Relaxed point defects in ZrMgN2 (R-3m)

Each is one defect in a periodic cell, named by the atoms that it adds and removes. Nearby atoms may have rearranged, and its site needn't be the most stable one. Unless it was free, the lattice is the bulk crystal's, which may come from another functional.

Zr in place of one N atom (Mg15N29Zr16, charge +3, atomic moments summing to 1.1 μB), loosely relaxed in r2SCAN:
60
Lattice="4.8206 -6.4941 -5.1275 3.2138 -7.4219 5.1275 -8.0344 -0.9277 -5.1275" pbc="T T T"
Zr -3.189 -7.458 -7.947
Mg -1.026 -8.682 -7.522
N -1.552 -10.272 -6.323
N 0.088 -7.439 -6.316
N -4.851 -4.563 -6.31
Zr 1.627 -12.04 -5.114
Zr 3.207 -9.306 -5.107
Zr -1.571 -6.464 -5.11
Zr 1.583 -6.495 -5.105
Zr -6.414 -3.735 -5.117
Zr 0.002 -9.281 -5.015
Zr -3.195 -3.69 -5.026
N -0.004 -11.079 -3.887
N 3.191 -11.123 -3.885
N 1.561 -8.381 -3.893
N -1.636 -8.328 -3.904
N -3.205 -5.598 -3.915
N 0.004 -5.586 -3.889
N -4.75 -2.822 -3.886
N 1.578 -13.956 -3.827
N 4.837 -8.33 -3.833
N 3.27 -5.598 -3.788
N -1.586 -2.793 -3.841
Mg -3.165 -7.383 -2.638
Mg 3.216 -12.999 -2.529
Mg 1.627 -10.223 -2.515
Mg 4.817 -10.187 -2.526
Mg -1.669 -10.116 -2.533
Mg -0.124 -7.396 -2.52
Mg -4.763 -4.737 -2.532
Mg 1.609 -4.656 -2.52
Mg -1.59 -4.641 -2.532
Mg -3.109 -1.859 -2.506
Mg -0.053 -12.383 -2.413
Mg 2.634 -7.694 -2.4
N -3.198 -9.281 -1.261
N -4.819 -6.482 -1.266
N -1.608 -0.943 -1.254
N 4.836 -12.072 -1.188
N 1.617 -12.009 -1.205
N -0.022 -9.26 -1.175
N 3.158 -9.305 -1.192
N -1.642 -6.504 -1.189
N 1.515 -6.507 -1.185
N -3.195 -3.728 -1.179
N -0.003 -3.702 -1.188
Zr 3.224 -11.143 0.008
Zr 6.411 -11.107 0.012
Zr -1.58 -8.353 0.017
Zr 4.799 -8.389 0.033
Zr -0.01 -5.563 0.027
Zr 3.167 -5.549 0.041
Zr 1.578 -8.359 0.121
N 4.838 -10.204 1.229
N 3.236 -7.407 1.209
N 1.606 -4.637 1.229
N -0.021 -7.418 1.269
Mg 3.234 -9.379 2.537
Mg 1.52 -6.437 2.539
Zr 3.219 -7.419 4.73

Zr in place of one N atom (Mg15N29Zr16, charge +5), relaxed in r2SCAN:
60
Lattice="4.8206 -6.4941 -5.1275 3.2138 -7.4219 5.1275 -8.0344 -0.9277 -5.1275" pbc="T T T"
Zr -3.247 -7.463 -7.979
Mg -1.03 -8.659 -7.572
N -1.606 -10.216 -6.32
N 0.035 -7.42 -6.309
N -4.828 -4.631 -6.308
Zr -1.609 -12.035 -5.143
Zr 1.616 -12.023 -5.135
Zr 3.201 -9.302 -5.116
Zr 1.598 -6.504 -5.133
Zr -6.405 -3.728 -5.141
Zr -0.01 -9.267 -5.025
Zr -1.549 -6.452 -5.047
Zr -3.184 -3.707 -5.019
N -0.006 -11.077 -3.911
N 3.192 -11.127 -3.889
N 1.554 -8.383 -3.915
N -1.632 -8.326 -3.891
N -3.194 -5.596 -3.896
N 0.009 -5.585 -3.893
N -4.747 -2.83 -3.906
N -1.577 -2.8 -3.852
N 1.514 -13.994 -3.79
N 4.839 -8.303 -3.843
N 3.261 -5.6 -3.808
Mg -3.155 -7.375 -2.623
Mg 3.208 -13.001 -2.526
Mg 1.629 -10.226 -2.53
Mg 4.821 -10.179 -2.522
Mg -1.647 -10.126 -2.535
Mg -0.121 -7.402 -2.516
Mg -4.76 -4.711 -2.538
Mg 1.622 -4.664 -2.512
Mg -1.583 -4.63 -2.527
Mg -3.116 -1.869 -2.519
Mg -0.022 -12.363 -2.442
Mg 2.58 -7.729 -2.406
N -3.187 -9.296 -1.265
N -4.819 -6.468 -1.26
N -1.622 -0.943 -1.254
N 1.618 -12.051 -1.2
N 4.834 -12.067 -1.188
N -0.009 -9.262 -1.175
N 3.2 -9.263 -1.187
N -1.626 -6.502 -1.18
N 1.587 -6.487 -1.165
N -3.197 -3.727 -1.18
N 0.001 -3.703 -1.184
Zr 3.227 -11.145 -0.008
Zr -1.554 -8.367 -0.001
Zr -0.036 -5.558 0.017
Zr 4.802 -8.41 0.106
Zr 3.141 -5.543 0.115
Zr 1.59 -8.358 0.15
N 4.846 -10.203 1.228
N 3.231 -7.411 1.243
N 1.619 -4.626 1.239
N -0.034 -7.424 1.261
Mg 3.228 -9.401 2.544
Mg 1.501 -6.436 2.545
Zr 3.23 -7.426 4.701

Zr in place of one N atom (Mg15N29Zr16, charge +7), relaxed in r2SCAN:
60
Lattice="4.8206 -6.4941 -5.1275 3.2138 -7.4219 5.1275 -8.0344 -0.9277 -5.1275" pbc="T T T"
Zr -3.19 -7.485 -7.907
Mg -0.965 -8.692 -7.618
N -1.656 -10.167 -6.329
N -0.023 -7.397 -6.321
N -4.83 -4.671 -6.32
Zr -1.585 -12.047 -5.193
Zr 1.632 -6.517 -5.173
Zr -6.408 -3.698 -5.183
Zr -3.18 -3.718 -5.054
Zr -0.021 -9.256 -5.039
Zr -1.484 -6.413 -4.971
N -0.017 -11.064 -3.951
N 1.545 -8.369 -3.952
N -4.73 -2.842 -3.954
N 3.193 -11.118 -3.903
N -1.645 -8.315 -3.904
N -3.197 -5.605 -3.916
N 0.009 -5.568 -3.89
N -1.57 -2.802 -3.891
N 1.483 -14.017 -3.807
N 4.847 -8.255 -3.843
N 3.321 -5.639 -3.766
Mg 1.619 -10.213 -2.563
Mg -3.16 -7.372 -2.631
Mg -4.733 -4.708 -2.561
Mg -3.093 -1.877 -2.559
Mg 3.199 -13.008 -2.538
Mg -0.055 -12.353 -2.509
Mg 4.816 -10.163 -2.533
Mg -1.629 -10.117 -2.537
Mg 2.569 -7.701 -2.459
Mg -0.112 -7.408 -2.505
Mg 1.624 -4.667 -2.501
Mg -1.58 -4.604 -2.529
N -3.191 -9.303 -1.274
N -4.828 -6.46 -1.262
N -1.629 -0.933 -1.26
N 1.605 -12.102 -1.229
N 4.843 -12.067 -1.188
N -0.002 -9.263 -1.205
N 3.229 -9.231 -1.206
N -1.625 -6.494 -1.189
N 1.612 -6.469 -1.172
N -3.205 -3.716 -1.204
N -0.002 -3.693 -1.19
Zr 3.22 -11.132 -0.055
Zr -1.541 -8.37 -0.024
Zr -0.062 -5.558 0.008
Zr -3.208 -5.517 -0.033
Zr -1.628 -2.807 -0.008
Zr 1.598 -8.348 0.125
Zr 4.798 -8.471 0.176
Zr 3.075 -5.505 0.166
N 4.831 -10.209 1.228
N -0.036 -7.427 1.241
N 3.23 -7.405 1.235
N 1.619 -4.622 1.257
Mg 3.204 -9.406 2.544
Mg 1.491 -6.451 2.538
Zr 3.241 -7.423 4.712

Zr in place of one N atom (Mg15N29Zr16, charge -1, atomic moments summing to 1.4 μB), loosely relaxed in r2SCAN:
60
Lattice="4.8206 -6.4941 -5.1275 3.2138 -7.4219 5.1275 -8.0344 -0.9277 -5.1275" pbc="T T T"
Zr -3.199 -7.442 -7.952
Mg -1.043 -8.672 -7.499
N -1.511 -10.307 -6.344
N 0.14 -7.453 -6.342
N -4.861 -4.508 -6.328
Zr -4.796 -6.505 -5.188
Zr -1.625 -6.496 -5.211
Zr 1.585 -6.477 -5.101
Zr 0.008 -9.291 -5.035
Zr -3.203 -3.687 -5.033
N 1.614 -13.935 -3.855
N 0.003 -11.077 -3.875
N 3.183 -11.121 -3.879
N 1.566 -8.38 -3.883
N -1.608 -8.344 -3.903
N -3.209 -5.56 -3.905
N 0.003 -5.585 -3.876
N -4.758 -2.803 -3.874
N 4.82 -8.344 -3.841
N 3.243 -5.574 -3.808
N -1.59 -2.786 -3.839
Mg -3.197 -7.398 -2.66
Mg 3.226 -12.987 -2.555
Mg 4.813 -10.2 -2.554
Mg -1.681 -10.106 -2.553
Mg -4.771 -4.749 -2.554
Mg -1.593 -4.667 -2.559
Mg 1.598 -4.644 -2.558
Mg 1.626 -10.221 -2.511
Mg -0.138 -7.385 -2.545
Mg -3.11 -1.854 -2.503
Mg -0.053 -12.377 -2.383
Mg 2.644 -7.697 -2.376
N -3.179 -9.281 -1.285
N -4.815 -6.464 -1.291
N -1.613 -0.963 -1.269
N 4.82 -12.057 -1.216
N 1.623 -11.966 -1.218
N -0.025 -9.255 -1.191
N 3.137 -9.341 -1.21
N -1.648 -6.497 -1.227
N 1.459 -6.523 -1.215
N -3.177 -3.732 -1.203
N 0.013 -3.716 -1.211
Zr 4.81 -8.335 -0.061
Zr 3.23 -11.149 0.041
Zr 6.398 -11.123 0.019
Zr -1.611 -8.339 -0.005
Zr -3.18 -5.571 -0.001
Zr 0.027 -5.562 0.043
Zr -1.591 -2.802 0.007
Zr 1.613 -2.814 0.021
Zr 1.578 -8.352 0.102
N 4.831 -10.197 1.241
N 3.207 -7.421 1.218
N 1.581 -4.629 1.242
N -0.006 -7.406 1.275
Mg 3.254 -9.314 2.521
Mg 1.586 -6.451 2.526
Zr 3.218 -7.411 4.774

Zr in place of one N atom (Mg15N29Zr16, charge +2, atomic moments summing to 0.5 μB), loosely relaxed in r2SCAN:
60
Lattice="4.8206 -6.4941 -5.1275 3.2138 -7.4219 5.1275 -8.0344 -0.9277 -5.1275" pbc="T T T"
Zr -3.153 -7.476 -7.935
Mg -1.006 -8.679 -7.497
N -1.533 -10.29 -6.331
N 0.133 -7.454 -6.32
N -4.861 -4.569 -6.308
Zr 1.634 -12.049 -5.109
Zr 3.2 -9.31 -5.108
Zr -1.559 -6.475 -5.131
Zr 1.581 -6.489 -5.082
Zr 0.017 -9.284 -5.016
Zr -3.204 -3.692 -5.027
N -0.005 -11.081 -3.876
N 3.181 -11.116 -3.877
N 1.567 -8.378 -3.871
N -1.634 -8.325 -3.902
N -3.213 -5.606 -3.923
N -0.005 -5.58 -3.881
N -4.753 -2.82 -3.881
N 1.596 -13.957 -3.817
N 4.835 -8.323 -3.831
N 3.292 -5.606 -3.773
N -1.595 -2.789 -3.843
Mg -3.17 -7.388 -2.639
Mg 3.223 -13.002 -2.53
Mg 1.627 -10.224 -2.506
Mg 4.816 -10.197 -2.538
Mg -1.678 -10.114 -2.542
Mg -0.126 -7.398 -2.514
Mg -4.769 -4.735 -2.527
Mg 1.605 -4.656 -2.531
Mg -1.591 -4.647 -2.536
Mg -3.106 -1.852 -2.498
Mg -0.072 -12.395 -2.409
Mg 2.648 -7.665 -2.382
N -3.2 -9.281 -1.26
N -4.815 -6.477 -1.277
N -1.6 -0.953 -1.265
N 4.831 -12.071 -1.188
N 1.61 -12.028 -1.208
N -0.025 -9.271 -1.177
N 3.155 -9.316 -1.197
N -1.656 -6.51 -1.198
N 1.474 -6.514 -1.194
N -3.187 -3.734 -1.184
N -0.004 -3.701 -1.194
Zr 3.227 -11.129 0.021
Zr 6.406 -11.106 0.02
Zr -1.59 -8.351 0.015
Zr 4.814 -8.352 -0.025
Zr -0.003 -5.563 0.03
Zr 3.167 -5.549 0.049
Zr 1.607 -2.8 0.01
Zr 1.57 -8.351 0.107
N 4.828 -10.189 1.225
N 3.233 -7.4 1.204
N 1.592 -4.634 1.232
N -0.017 -7.413 1.277
Mg 3.237 -9.357 2.525
Mg 1.523 -6.441 2.542
Zr 3.198 -7.41 4.722

Zr in place of one N atom (Mg15N29Zr16, charge +4, atomic moments summing to 0.6 μB), loosely relaxed in r2SCAN:
60
Lattice="4.8206 -6.4941 -5.1275 3.2138 -7.4219 5.1275 -8.0344 -0.9277 -5.1275" pbc="T T T"
Zr -3.186 -7.474 -7.958
Mg -1.018 -8.681 -7.527
N -1.562 -10.267 -6.318
N 0.076 -7.433 -6.31
N -4.846 -4.574 -6.301
Zr -1.617 -12.042 -5.124
Zr 1.619 -12.033 -5.125
Zr 3.204 -9.303 -5.114
Zr -1.558 -6.47 -5.084
Zr 1.593 -6.497 -5.116
Zr 0.001 -9.281 -5.018
Zr -3.197 -3.699 -5.024
N -0.006 -11.081 -3.894
N 3.183 -11.126 -3.886
N 1.558 -8.381 -3.904
N -1.63 -8.331 -3.892
N -3.204 -5.6 -3.909
N -0.002 -5.578 -3.894
N -4.743 -2.825 -3.887
N -1.578 -2.793 -3.857
N 1.548 -13.978 -3.812
N 4.835 -8.317 -3.843
N 3.268 -5.609 -3.789
Mg -3.163 -7.38 -2.629
Mg 3.219 -13.002 -2.528
Mg 1.626 -10.221 -2.529
Mg 4.823 -10.183 -2.526
Mg -1.66 -10.12 -2.527
Mg -0.127 -7.4 -2.513
Mg -4.765 -4.727 -2.53
Mg 1.616 -4.659 -2.514
Mg -1.587 -4.637 -2.536
Mg -3.111 -1.862 -2.512
Mg -0.071 -12.384 -2.43
Mg 2.599 -7.675 -2.416
N -3.195 -9.284 -1.264
N -4.815 -6.478 -1.264
N -1.613 -0.947 -1.257
N 1.612 -12.057 -1.21
N 4.831 -12.068 -1.19
N -0.013 -9.262 -1.172
N 3.202 -9.254 -1.202
N -1.635 -6.503 -1.184
N 1.536 -6.495 -1.171
N -3.192 -3.733 -1.18
N -0.004 -3.701 -1.189
Zr 3.22 -11.143 -0.002
Zr -1.569 -8.362 0.01
Zr -0.026 -5.557 0.018
Zr 1.617 -2.801 0.004
Zr 4.813 -8.4 0.067
Zr 1.588 -8.349 0.136
Zr 3.152 -5.541 0.085
N 4.836 -10.202 1.226
N 3.236 -7.403 1.218
N 1.604 -4.625 1.234
N -0.027 -7.421 1.266
Mg 3.233 -9.388 2.538
Mg 1.509 -6.432 2.542
Zr 3.22 -7.422 4.717

Zr in place of one N atom (Mg15N29Zr16, charge +6, atomic moments summing to 0.4 μB), loosely relaxed in r2SCAN:
60
Lattice="4.8206 -6.4941 -5.1275 3.2138 -7.4219 5.1275 -8.0344 -0.9277 -5.1275" pbc="T T T"
Zr -3.22 -7.495 -7.93
Mg -0.98 -8.669 -7.601
N -1.635 -10.185 -6.333
N 0.01 -7.404 -6.317
N -4.828 -4.651 -6.321
Zr -1.594 -12.034 -5.181
Zr 1.617 -6.511 -5.164
Zr -6.406 -3.711 -5.17
Zr -0.016 -9.259 -5.035
Zr -1.516 -6.43 -5.01
Zr -3.181 -3.712 -5.049
N -0.011 -11.072 -3.938
N 3.189 -11.121 -3.901
N 1.549 -8.376 -3.942
N -1.637 -8.319 -3.9
N 4.841 -8.282 -3.864
N -3.195 -5.597 -3.91
N 0.01 -5.575 -3.901
N -4.736 -2.835 -3.938
N -1.572 -2.797 -3.88
N 1.49 -14.014 -3.796
N 3.301 -5.631 -3.783
Mg 1.623 -10.219 -2.551
Mg -3.158 -7.372 -2.632
Mg -4.742 -4.708 -2.559
Mg 3.201 -13.003 -2.536
Mg -0.041 -12.369 -2.491
Mg 4.818 -10.163 -2.536
Mg -1.635 -10.123 -2.54
Mg -0.124 -7.404 -2.516
Mg 1.623 -4.664 -2.515
Mg -1.581 -4.614 -2.536
Mg -3.095 -1.873 -2.548
Mg 2.558 -7.705 -2.442
N -3.188 -9.298 -1.275
N -4.824 -6.461 -1.264
N -1.624 -0.936 -1.263
N 1.613 -12.072 -1.221
N 4.842 -12.065 -1.193
N -0.005 -9.259 -1.196
N 3.216 -9.236 -1.207
N -1.627 -6.498 -1.189
N 1.594 -6.474 -1.171
N -3.202 -3.721 -1.199
N 0 -3.697 -1.196
Zr 3.225 -11.135 -0.038
Zr -1.548 -8.368 -0.016
Zr -0.051 -5.557 0.008
Zr -3.207 -5.52 -0.027
Zr -1.62 -2.806 -0.005
Zr 4.8 -8.438 0.144
Zr 1.597 -8.348 0.132
Zr 3.106 -5.521 0.139
N 4.842 -10.204 1.22
N -0.037 -7.424 1.248
N 3.229 -7.406 1.238
N 1.619 -4.621 1.241
Mg 3.218 -9.402 2.537
Mg 1.497 -6.442 2.536
Zr 3.237 -7.424 4.702

Zr in place of one N atom (Mg15N29Zr16, charge -2, atomic moments summing to 0.7 μB), loosely relaxed in r2SCAN:
60
Lattice="4.8206 -6.4941 -5.1275 3.2138 -7.4219 5.1275 -8.0344 -0.9277 -5.1275" pbc="T T T"
Zr -3.203 -7.452 -7.963
Mg -1.036 -8.67 -7.497
N -1.498 -10.306 -6.347
N 0.146 -7.457 -6.343
N -4.854 -4.504 -6.328
Zr -4.77 -6.524 -5.213
Zr -1.659 -6.511 -5.239
Zr 1.571 -6.472 -5.096
Zr -0.003 -9.284 -5.026
Zr -3.199 -3.697 -5.034
N 1.611 -13.931 -3.867
N 0.003 -11.081 -3.872
N 3.181 -11.122 -3.877
N -1.592 -8.361 -3.891
N 1.57 -8.38 -3.884
N 0.011 -5.581 -3.854
N -3.21 -5.542 -3.895
N -4.758 -2.798 -3.87
N 4.818 -8.355 -3.845
N 3.237 -5.57 -3.818
N -1.587 -2.79 -3.837
Mg -3.203 -7.398 -2.687
Mg 3.223 -12.985 -2.555
Mg 4.81 -10.204 -2.55
Mg -1.686 -10.109 -2.554
Mg -4.772 -4.751 -2.559
Mg -1.591 -4.675 -2.564
Mg 1.596 -4.638 -2.552
Mg 1.623 -10.223 -2.508
Mg -0.143 -7.379 -2.548
Mg -3.106 -1.853 -2.505
Mg -0.049 -12.38 -2.382
Mg 2.636 -7.699 -2.374
N -3.181 -9.28 -1.287
N -4.814 -6.46 -1.295
N -1.615 -0.962 -1.263
N 4.819 -12.054 -1.212
N 1.626 -11.963 -1.219
N -0.03 -9.251 -1.188
N 3.131 -9.345 -1.215
N -1.647 -6.494 -1.234
N 1.457 -6.527 -1.212
N -3.166 -3.734 -1.204
N 0.017 -3.714 -1.203
Zr 4.811 -8.302 -0.094
Zr 3.23 -11.147 0.049
Zr 6.386 -11.107 0.025
Zr -1.602 -8.342 -0.013
Zr -3.178 -5.571 -0.009
Zr 0.043 -5.564 0.05
Zr -1.592 -2.804 0.001
Zr 1.623 -2.827 0.03
Zr 1.592 -8.352 0.106
N 3.181 -7.429 1.235
N 4.83 -10.209 1.273
N -0.016 -7.402 1.284
N 1.568 -4.62 1.271
Mg 3.262 -9.308 2.516
Mg 1.592 -6.45 2.52
Zr 3.219 -7.404 4.769

Zr in place of one Mg atom (Mg14N30Zr16, charge +2), loosely relaxed in r2SCAN:
60
Lattice="4.8206 -6.4941 -5.1275 3.2138 -7.4219 5.1275 -8.0344 -0.9277 -5.1275" pbc="T T T"
Mg -1.602 -8.359 -7.696
Mg -3.215 -5.558 -7.697
N -1.606 -10.208 -6.36
N -3.219 -7.422 -6.381
N -0.001 -7.428 -6.354
N -4.82 -4.632 -6.359
Zr -1.581 -6.484 -5.202
Zr 1.608 -12.04 -5.055
Zr 0.024 -9.284 -5.146
Zr 1.608 -6.495 -5.133
Zr 4.8 -6.505 -5.062
Zr -3.209 -3.696 -5.143
N 1.617 -13.916 -3.884
N 0.003 -11.13 -3.903
N 3.225 -11.141 -3.907
N 1.601 -8.355 -3.905
N 4.83 -8.354 -3.911
N -1.642 -8.331 -3.882
N -3.216 -5.61 -3.885
N -0.003 -5.568 -3.919
N 3.218 -5.561 -3.911
N -4.817 -2.79 -3.905
N -1.607 -2.781 -3.907
Mg 3.237 -12.974 -2.562
Mg -1.593 -10.221 -2.568
Mg 1.61 -10.188 -2.557
Mg 4.821 -10.223 -2.579
Zr -3.212 -7.423 -2.57
Mg 0.027 -7.421 -2.572
Mg 3.195 -7.436 -2.574
Mg -4.83 -4.622 -2.568
Mg -1.592 -4.62 -2.569
Mg 1.59 -4.632 -2.581
Mg -3.193 -1.863 -2.555
N -3.208 -9.233 -1.252
N -4.78 -6.513 -1.255
N 1.601 -12.057 -1.226
N 4.831 -12.056 -1.229
N 0.001 -9.278 -1.206
N 3.208 -9.27 -1.229
N -1.643 -6.517 -1.25
N 1.601 -6.496 -1.231
N -3.22 -3.712 -1.213
N 0.004 -3.713 -1.229
N -1.6 -0.927 -1.216
Zr 4.824 -8.369 -0.081
Zr 3.204 -5.561 -0.085
Zr 3.214 -11.137 0.004
Zr 6.411 -11.127 0.01
Zr 1.597 -8.361 -0.01
Zr 0.012 -5.557 0.002
Zr -1.606 -2.781 -0.013
Zr 1.607 -2.799 0.007
Zr -1.592 -8.357 0.075
N 4.831 -10.205 1.204
N 0.01 -7.42 1.223
N 3.252 -7.399 1.241
N 1.609 -4.639 1.197
Mg 3.203 -9.299 2.56
Mg 1.586 -6.494 2.563
